Relaxed surfaces of CaIrZn3 (Pnma)

Miller indices refer to the conventional cell with roughly a = 8.6 Å, b = 4.2 Å, c = 10.3 Å. A slab's termination, or an adsorbate's site, needn't be the most stable one. Unless it was free, the lattice is the bulk crystal's, which may come from another functional.

A (101) slab (8 Ca, 8 Ir and 24 Zn atoms), relaxed in RPBE:
40
Lattice="4.2665 0 0 0 14.0189 0 0 0 30.4826" pbc="T T F"
Zn 1.067 13.724 7.583
Zn 3.2 1.377 8.921
Ca 3.2 5.595 9.803
Ir 1.067 0.456 9.938
Ca 3.2 12.206 9.902
Zn 1.067 2.934 10.411
Zn 1.067 7.566 11.074
Zn 1.067 10.259 11.26
Zn 3.2 0.847 11.572
Ir 1.067 5.055 11.757
Ir 3.2 8.962 11.797
Zn 1.067 13.077 12.163
Zn 3.2 3.726 12.329
Zn 3.2 6.515 12.701
Zn 3.2 11.144 13.035
Ca 1.067 1.754 13.765
Ir 3.2 13.542 13.779
Ca 1.067 8.566 13.961
Zn 1.067 5.197 14.295
Zn 1.067 12.838 14.974
Zn 3.2 6.709 15.508
Zn 3.2 0.332 16.187
Ca 3.2 10.982 16.522
Ca 3.2 3.775 16.718
Ir 1.067 6.006 16.703
Zn 1.067 8.404 17.447
Zn 1.067 13.032 17.781
Zn 1.067 1.802 18.154
Zn 3.2 6.47 18.32
Ir 3.2 0.474 18.725
Ir 1.067 10.586 18.685
Zn 1.067 4.682 18.91
Zn 3.2 9.288 19.223
Zn 3.2 11.982 19.409
Zn 3.2 2.595 20.072
Ir 3.2 5.073 20.545
Ca 1.067 7.341 20.581
Ca 1.067 13.953 20.68
Zn 1.067 4.151 21.562
Zn 3.2 5.823 22.9

A (101) slab with Cl added as an adsorbate (16 Ca, 1 Cl, 16 Ir and 48 Zn atoms), relaxed in RPBE with the first 40 atoms held:
81
Lattice="8.5329 0 0 0 14.0189 0 0 0 30.4826" pbc="T T F"
Zn 1.067 13.724 6.333
Zn 5.333 13.724 6.333
Zn 3.2 1.377 7.671
Zn 7.466 1.377 7.671
Ca 3.2 5.595 8.553
Ca 7.466 5.595 8.553
Ir 1.067 0.456 8.688
Ir 5.333 0.456 8.688
Ca 3.2 12.206 8.652
Ca 7.466 12.206 8.652
Zn 1.067 2.934 9.161
Zn 5.333 2.934 9.161
Zn 1.067 7.566 9.824
Zn 5.333 7.566 9.824
Zn 1.067 10.259 10.01
Zn 5.333 10.259 10.01
Zn 3.2 0.847 10.322
Zn 7.466 0.847 10.322
Ir 1.067 5.055 10.507
Ir 5.333 5.055 10.507
Ir 3.2 8.962 10.547
Ir 7.466 8.962 10.547
Zn 1.067 13.077 10.913
Zn 5.333 13.077 10.913
Zn 3.2 3.726 11.079
Zn 7.466 3.726 11.079
Zn 3.2 6.515 11.451
Zn 7.466 6.515 11.451
Zn 3.2 11.144 11.785
Zn 7.466 11.144 11.785
Ca 1.067 1.754 12.515
Ca 5.333 1.754 12.515
Ir 3.2 13.542 12.529
Ir 7.466 13.542 12.529
Ca 1.067 8.566 12.711
Ca 5.333 8.566 12.711
Zn 1.067 5.197 13.045
Zn 5.333 5.197 13.045
Zn 1.067 12.838 13.724
Zn 5.333 12.838 13.724
Zn 3.2 6.675 14.249
Zn 7.466 6.676 14.255
Zn 3.2 0.331 14.904
Zn 7.466 0.325 14.974
Ca 3.2 10.971 15.211
Ca 7.466 10.998 15.265
Ca 3.2 3.741 15.509
Ca 7.466 3.761 15.508
Ir 1.067 5.996 15.453
Ir 5.333 5.996 15.453
Zn 1.058 8.405 16.17
Zn 5.341 8.405 16.17
Zn 1.059 13.084 16.601
Zn 5.34 13.084 16.601
Zn 1.033 1.822 17.05
Zn 5.367 1.822 17.05
Zn 3.2 6.473 17.057
Zn 7.466 6.47 17.07
Ir 3.2 0.537 17.406
Ir 1.064 10.6 17.384
Ir 5.336 10.6 17.384
Ir 7.466 0.468 17.538
Zn 1.064 4.722 17.683
Zn 5.335 4.722 17.683
Zn 3.2 9.32 17.94
Zn 7.466 9.311 17.942
Zn 3.2 12.012 18.012
Zn 7.466 11.997 18.193
Zn 3.2 2.67 18.755
Zn 7.466 2.589 18.905
Ir 3.2 5.132 19.307
Ir 7.466 5.096 19.309
Ca 1.066 7.389 19.337
Ca 5.333 7.389 19.337
Ca 1.263 13.899 19.637
Ca 5.137 13.899 19.637
Zn 1.074 4.213 20.339
Zn 5.326 4.213 20.339
Cl 3.2 13.629 21.557
Zn 3.2 5.844 21.672
Zn 7.466 5.841 21.663

A (101) slab with OH added as an adsorbate (16 Ca, 1 H, 16 Ir, 1 O and 48 Zn atoms), relaxed in RPBE with the first 40 atoms held:
82
Lattice="8.5329 0 0 0 14.0189 0 0 0 30.4826" pbc="T T F"
Zn 1.067 13.724 6.333
Zn 5.333 13.724 6.333
Zn 3.2 1.377 7.671
Zn 7.466 1.377 7.671
Ca 3.2 5.595 8.553
Ca 7.466 5.595 8.553
Ir 1.067 0.456 8.688
Ir 5.333 0.456 8.688
Ca 3.2 12.206 8.652
Ca 7.466 12.206 8.652
Zn 1.067 2.934 9.161
Zn 5.333 2.934 9.161
Zn 1.067 7.566 9.824
Zn 5.333 7.566 9.824
Zn 1.067 10.259 10.01
Zn 5.333 10.259 10.01
Zn 3.2 0.847 10.322
Zn 7.466 0.847 10.322
Ir 1.067 5.055 10.507
Ir 5.333 5.055 10.507
Ir 3.2 8.962 10.547
Ir 7.466 8.962 10.547
Zn 1.067 13.077 10.913
Zn 5.333 13.077 10.913
Zn 3.2 3.726 11.079
Zn 7.466 3.726 11.079
Zn 3.2 6.515 11.451
Zn 7.466 6.515 11.451
Zn 3.2 11.144 11.785
Zn 7.466 11.144 11.785
Ca 1.067 1.754 12.515
Ca 5.333 1.754 12.515
Ir 3.2 13.542 12.529
Ir 7.466 13.542 12.529
Ca 1.067 8.566 12.711
Ca 5.333 8.566 12.711
Zn 1.067 5.197 13.045
Zn 5.333 5.197 13.045
Zn 1.067 12.838 13.724
Zn 5.333 12.838 13.724
Zn 3.2 6.678 14.246
Zn 7.466 6.686 14.25
Zn 3.2 0.339 14.892
Zn 7.466 0.331 14.976
Ca 3.2 10.973 15.204
Ca 7.466 11.026 15.282
Ca 3.2 3.746 15.503
Ca 7.466 3.771 15.506
Ir 1.066 6.012 15.454
Ir 5.333 6.012 15.454
Zn 1.054 8.421 16.174
Zn 5.345 8.421 16.174
Zn 1.056 13.11 16.622
Zn 5.344 13.11 16.622
Zn 1.023 1.85 17.073
Zn 5.376 1.85 17.073
Zn 3.2 6.482 17.054
Zn 7.466 6.484 17.067
Ir 3.2 0.577 17.379
Ir 1.062 10.617 17.387
Ir 5.337 10.617 17.387
Ir 7.466 0.485 17.537
Zn 1.063 4.731 17.686
Zn 5.337 4.731 17.686
Zn 3.2 9.348 17.953
Zn 7.466 9.336 17.957
Zn 3.2 12.038 17.967
Zn 7.466 12.028 18.217
Zn 3.2 2.702 18.742
Zn 7.466 2.601 18.913
Ir 7.466 5.113 19.312
Ir 3.2 5.156 19.314
Ca 1.065 7.404 19.323
Ca 5.335 7.404 19.323
Ca 1.372 13.933 19.672
Ca 5.028 13.933 19.672
Zn 1.074 4.237 20.345
Zn 5.326 4.237 20.345
O 3.2 13.691 21.022
Zn 3.2 5.899 21.672
Zn 7.466 5.9 21.656
H 3.2 13.394 21.944

A (101) slab (16 Ca, 16 Ir and 48 Zn atoms), relaxed in RPBE with the first 40 atoms held:
80
Lattice="8.5329 0 0 0 14.0189 0 0 0 30.4826" pbc="T T F"
Zn 1.067 13.724 6.333
Zn 5.333 13.724 6.333
Zn 3.2 1.377 7.671
Zn 7.466 1.377 7.671
Ca 3.2 5.595 8.553
Ca 7.466 5.595 8.553
Ir 1.067 0.456 8.688
Ir 5.333 0.456 8.688
Ca 3.2 12.206 8.652
Ca 7.466 12.206 8.652
Zn 1.067 2.934 9.161
Zn 5.333 2.934 9.161
Zn 1.067 7.566 9.824
Zn 5.333 7.566 9.824
Zn 1.067 10.259 10.01
Zn 5.333 10.259 10.01
Zn 3.2 0.847 10.322
Zn 7.466 0.847 10.322
Ir 1.067 5.055 10.507
Ir 5.333 5.055 10.507
Ir 3.2 8.962 10.547
Ir 7.466 8.962 10.547
Zn 1.067 13.077 10.913
Zn 5.333 13.077 10.913
Zn 3.2 3.726 11.079
Zn 7.466 3.726 11.079
Zn 3.2 6.515 11.451
Zn 7.466 6.515 11.451
Zn 3.2 11.144 11.785
Zn 7.466 11.144 11.785
Ca 1.067 1.754 12.515
Ca 5.333 1.754 12.515
Ir 3.2 13.542 12.529
Ir 7.466 13.542 12.529
Ca 1.067 8.566 12.711
Ca 5.333 8.566 12.711
Zn 1.067 5.197 13.045
Zn 5.333 5.197 13.045
Zn 1.067 12.838 13.724
Zn 5.333 12.838 13.724
Zn 3.2 6.696 14.257
Zn 7.466 6.692 14.256
Zn 3.2 0.328 14.935
Zn 7.466 0.324 14.935
Ca 3.2 10.972 15.262
Ca 7.466 10.977 15.263
Ca 3.2 3.764 15.464
Ca 7.466 3.765 15.466
Ir 1.067 6.006 15.451
Ir 5.333 6.006 15.451
Zn 1.067 8.401 16.202
Zn 5.333 8.401 16.202
Zn 1.068 13.035 16.533
Zn 5.332 13.035 16.533
Zn 1.066 1.791 16.899
Zn 5.334 1.791 16.899
Zn 3.2 6.459 17.066
Zn 7.466 6.463 17.067
Ir 1.067 10.591 17.424
Ir 5.333 10.591 17.424
Ir 3.2 0.482 17.47
Ir 7.466 0.48 17.469
Zn 1.067 4.691 17.661
Zn 5.333 4.691 17.661
Zn 3.2 9.298 17.97
Zn 7.466 9.297 17.962
Zn 3.2 11.987 18.147
Zn 7.466 11.984 18.147
Zn 3.2 2.603 18.811
Zn 7.466 2.602 18.805
Ir 3.2 5.081 19.299
Ir 7.466 5.076 19.297
Ca 1.065 7.345 19.331
Ca 5.334 7.345 19.331
Ca 1.065 13.959 19.426
Ca 5.334 13.959 19.426
Zn 1.067 4.145 20.308
Zn 5.332 4.145 20.308
Zn 3.2 5.807 21.664
Zn 7.466 5.815 21.656
